Relaxed structures from a DFT study of the gas-phase reaction Si(CH3)2(N(CH3)2)2 + Si(OCH3)(OSiH3)3 → Si(CH3)2(N(CH3)2)(OSi(OSiH3)3) + N(CH3)3; second reactant: a molecular model of a methoxy group, surface modeled: silica

They can include metastable forms and fragments. Learned potentials proposed many of the starting structures.

A free molecule (4 C, 21 H, 1 N, 4 O and 5 Si atoms, singlet), relaxed in ωB97X-D3(BJ):
35
pbc="F F F"
C 0.307 -2.179 -0.958
H -0.161 -3.18 -1.036
H 1.364 -2.277 -1.262
H -0.184 -1.512 -1.681
N 0.212 -1.632 0.389
C 0.812 -2.505 1.382
H 0.741 -2.062 2.385
H 0.335 -3.505 1.41
H 1.885 -2.656 1.162
Si -1.184 -0.678 0.759
C -2.788 -1.569 0.444
H -2.881 -2.451 1.097
H -3.65 -0.91 0.634
H -2.849 -1.91 -0.602
C -1.083 -0.058 2.508
H -1.872 0.695 2.665
H -1.237 -0.86 3.247
H -0.114 0.422 2.71
O -1.163 0.603 -0.289
Si 0.056 1.531 -0.811
O 1.297 1.52 0.235
Si 2.56 0.551 0.633
H 2.338 -0.063 1.963
H 2.792 -0.499 -0.389
H 3.771 1.407 0.709
O -0.491 3.05 -0.952
Si -1.796 3.817 -0.311
H -3.035 3.421 -1.028
H -1.584 5.277 -0.458
H -1.94 3.478 1.129
O 0.562 1 -2.258
Si 1.935 0.948 -3.151
H 2.263 -0.468 -3.452
H 1.722 1.685 -4.421
H 3.059 1.567 -2.403
